Relaxed structures: Hg2SiTe4

In Hg2SiTe4, one Si atom in 5 was replaced by B, Al or Ga. All runs used one cell of 35 atoms, in which the atoms and the lattice relaxed.

Hg2SiTe4 (I-4), relaxed in r2SCAN (our DFT code):
{"group": "I-4", "cell": {"a": 6.138, "c": 12.274}, "sites": [["Hg", "2a", 0, 0, 0], ["Hg", "2d", 0, 0.5, 0.75], ["Si", "2b", 0, 0, 0.5], ["Te", "8g", 0.1957, 0.2553, 0.3704]]}

Hg2SiTe4 (I-4), relaxed in PBEsol (our DFT code):
{"group": "I-4", "cell": {"a": 6.046, "c": 12.006}, "sites": [["Hg", "2a", 0, 0, 0], ["Hg", "2d", 0, 0.5, 0.75], ["Si", "2b", 0, 0, 0.5], ["Te", "8g", 0.1912, 0.2631, 0.3665]]}

Hg2SiTe4 (I-4), relaxed in r2SCAN+D4 (our DFT code):
{"group": "I-4", "cell": {"a": 6.106, "c": 12.154}, "sites": [["Hg", "2a", 0, 0, 0], ["Hg", "2d", 0, 0.5, 0.75], ["Si", "2b", 0, 0, 0.5], ["Te", "8g", 0.194, 0.2575, 0.3692]]}

Hg2SiTe4 (I-4), relaxed in HSE06 (VASP):
{"group": "I-4", "cell": {"a": 6.106, "c": 12.272}, "sites": [["Hg", "2a", 0, 0, 0], ["Hg", "2d", 0, 0.5, 0.75], ["Si", "2b", 0, 0, 0.5], ["Te", "8g", 0.1953, 0.2555, 0.3705]]}

Hg2SiTe4 (I-4), relaxed in LDA (CP2K):
{"group": "I-4", "cell": {"a": 6.021, "c": 11.937}, "sites": [["Hg", "2a", 0, 0, 0], ["Hg", "2d", 0, 0.5, 0.75], ["Si", "2b", 0, 0, 0.5], ["Te", "8g", 0.1911, 0.2637, 0.3664]]}

B substituting for Si in Hg2SiTe4 (I-4), 1 in 5, relaxed in r2SCAN (our DFT code):
{"group": "I-4", "cell": {"a": 13.635, "c": 12.149}, "sites": [["B", "2b", 0, 0, 0.5], ["Hg", "2a", 0, 0, 0], ["Hg", "2d", 0, 0.5, 0.75], ["Hg", "8g", 0.0931, 0.1968, 0.2586], ["Hg", "8g", 0.102, 0.7069, 0.4976], ["Si", "8g", 0.0981, 0.7004, 0.0007], ["Te", "8g", 0.0332, 0.3624, 0.1306], ["Te", "8g", 0.0357, 0.8298, 0.8682], ["Te", "8g", 0.0611, 0.8834, 0.3825], ["Te", "8g", 0.0703, 0.3361, 0.6289], ["Te", "8g", 0.2275, 0.7633, 0.133]]}

B substituting for Si in Hg2SiTe4 (I-4), 1 in 5, relaxed in PBEsol (our DFT code):
{"group": "I-4", "cell": {"a": 13.436, "c": 11.854}, "sites": [["B", "2b", 0, 0, 0.5], ["Hg", "2a", 0, 0, 0], ["Hg", "2d", 0, 0.5, 0.75], ["Hg", "8g", 0.0942, 0.1973, 0.258], ["Hg", "8g", 0.1019, 0.7063, 0.4987], ["Si", "8g", 0.0984, 0.7003, 0.0006], ["Te", "8g", 0.0316, 0.8296, 0.8639], ["Te", "8g", 0.0329, 0.3669, 0.1345], ["Te", "8g", 0.0636, 0.8838, 0.38], ["Te", "8g", 0.0708, 0.3316, 0.6335], ["Te", "8g", 0.2271, 0.768, 0.1371]]}

B substituting for Si in Hg2SiTe4 (I-4), 1 in 5, relaxed in LDA (CP2K):
{"group": "I-4", "cell": {"a": 13.383, "c": 11.803}, "sites": [["B", "2b", 0, 0, 0.5], ["Hg", "2a", 0, 0, 0], ["Hg", "2d", 0, 0.5, 0.75], ["Hg", "8g", 0.0946, 0.1974, 0.2575], ["Hg", "8g", 0.1019, 0.706, 0.499], ["Si", "8g", 0.0984, 0.7004, 0.0006], ["Te", "8g", 0.0314, 0.8297, 0.864], ["Te", "8g", 0.0329, 0.3671, 0.1344], ["Te", "8g", 0.0637, 0.8833, 0.38], ["Te", "8g", 0.0708, 0.3316, 0.6335], ["Te", "8g", 0.2272, 0.7682, 0.1373]]}

Al substituting for Si in Hg2SiTe4 (I-4), 1 in 5, relaxed in r2SCAN (our DFT code):
{"group": "I-4", "cell": {"a": 13.729, "c": 12.275}, "sites": [["Al", "2b", 0, 0, 0.5], ["Hg", "2a", 0, 0, 0], ["Hg", "2d", 0, 0.5, 0.75], ["Hg", "8g", 0.0982, 0.2015, 0.2518], ["Hg", "8g", 0.099, 0.7008, 0.4967], ["Si", "8g", 0.1013, 0.7006, 0.9995], ["Te", "8g", 0.0281, 0.3637, 0.1282], ["Te", "8g", 0.0382, 0.8301, 0.87], ["Te", "8g", 0.0658, 0.8661, 0.3659], ["Te", "8g", 0.0703, 0.3363, 0.6299], ["Te", "8g", 0.2317, 0.7633, 0.1285]]}

Al substituting for Si in Hg2SiTe4 (I-4), 1 in 5, relaxed in PBEsol (our DFT code):
{"group": "I-4", "cell": {"a": 13.521, "c": 12.015}, "sites": [["Al", "2b", 0, 0, 0.5], ["Hg", "2a", 0, 0, 0], ["Hg", "2d", 0, 0.5, 0.75], ["Hg", "8g", 0.0987, 0.7006, 0.4975], ["Hg", "8g", 0.099, 0.2014, 0.2502], ["Si", "8g", 0.1015, 0.7006, 0.9995], ["Te", "8g", 0.0277, 0.3679, 0.1319], ["Te", "8g", 0.0335, 0.8297, 0.8664], ["Te", "8g", 0.0688, 0.8662, 0.362], ["Te", "8g", 0.0708, 0.332, 0.6341], ["Te", "8g", 0.2319, 0.7671, 0.1321]]}

Al substituting for Si in Hg2SiTe4 (I-4), 1 in 5, relaxed in LDA (CP2K):
{"group": "I-4", "cell": {"a": 13.463, "c": 11.943}, "sites": [["Al", "2b", 0, 0, 0.5], ["Hg", "2a", 0, 0, 0], ["Hg", "2d", 0, 0.5, 0.75], ["Hg", "8g", 0.0988, 0.2011, 0.251], ["Hg", "8g", 0.0991, 0.7003, 0.4974], ["Si", "8g", 0.1014, 0.7008, 0.9997], ["Te", "8g", 0.0278, 0.3679, 0.1325], ["Te", "8g", 0.0333, 0.8299, 0.866], ["Te", "8g", 0.0695, 0.8668, 0.3626], ["Te", "8g", 0.0706, 0.332, 0.6339], ["Te", "8g", 0.2318, 0.7679, 0.1325]]}

Ga substituting for Si in Hg2SiTe4 (I-4), 1 in 5, relaxed in r2SCAN (our DFT code):
{"group": "I-4", "cell": {"a": 13.73, "c": 12.26}, "sites": [["Ga", "2b", 0, 0, 0.5], ["Hg", "2a", 0, 0, 0], ["Hg", "2d", 0, 0.5, 0.75], ["Hg", "8g", 0.0973, 0.2013, 0.2525], ["Hg", "8g", 0.099, 0.7009, 0.4959], ["Si", "8g", 0.1014, 0.7007, 0.9996], ["Te", "8g", 0.0279, 0.3637, 0.1284], ["Te", "8g", 0.0384, 0.8301, 0.8699], ["Te", "8g", 0.0668, 0.8666, 0.3655], ["Te", "8g", 0.0701, 0.3363, 0.6297], ["Te", "8g", 0.2318, 0.7631, 0.1289]]}

Ga substituting for Si in Hg2SiTe4 (I-4), 1 in 5, relaxed in PBEsol (our DFT code):
{"group": "I-4", "cell": {"a": 13.523, "c": 12.001}, "sites": [["Ga", "2b", 0, 0, 0.5], ["Hg", "2a", 0, 0, 0], ["Hg", "2d", 0, 0.5, 0.75], ["Hg", "8g", 0.098, 0.2012, 0.2506], ["Hg", "8g", 0.0989, 0.7006, 0.4969], ["Si", "8g", 0.1016, 0.7005, 0.9996], ["Te", "8g", 0.0275, 0.368, 0.1321], ["Te", "8g", 0.0337, 0.8297, 0.8664], ["Te", "8g", 0.0697, 0.8666, 0.3619], ["Te", "8g", 0.0706, 0.3319, 0.6339], ["Te", "8g", 0.232, 0.7666, 0.1327]]}

Ga substituting for Si in Hg2SiTe4 (I-4), 1 in 5, relaxed in r2SCAN+D4 (our DFT code):
{"group": "I-4", "cell": {"a": 13.657, "c": 12.137}, "sites": [["Ga", "2b", 0, 0, 0.5], ["Hg", "2a", 0, 0, 0], ["Hg", "2d", 0, 0.5, 0.75], ["Hg", "8g", 0.0976, 0.2013, 0.2526], ["Hg", "8g", 0.0989, 0.7008, 0.496], ["Si", "8g", 0.1014, 0.7007, 0.9996], ["Te", "8g", 0.0276, 0.3649, 0.1296], ["Te", "8g", 0.0371, 0.8299, 0.8687], ["Te", "8g", 0.0679, 0.8669, 0.3644], ["Te", "8g", 0.0704, 0.335, 0.6309], ["Te", "8g", 0.2317, 0.7644, 0.1299]]}

Ga substituting for Si in Hg2SiTe4 (I-4), 1 in 5, relaxed in LDA (CP2K):
{"group": "I-4", "cell": {"a": 13.465, "c": 11.928}, "sites": [["Ga", "2b", 0, 0, 0.5], ["Hg", "2a", 0, 0, 0], ["Hg", "2d", 0, 0.5, 0.75], ["Hg", "8g", 0.098, 0.2011, 0.2515], ["Hg", "8g", 0.0991, 0.7004, 0.4967], ["Si", "8g", 0.1014, 0.7008, 0.9998], ["Te", "8g", 0.0277, 0.3679, 0.1326], ["Te", "8g", 0.0335, 0.8299, 0.8659], ["Te", "8g", 0.0704, 0.3319, 0.6336], ["Te", "8g", 0.0704, 0.867, 0.3621], ["Te", "8g", 0.2319, 0.7676, 0.1329]]}
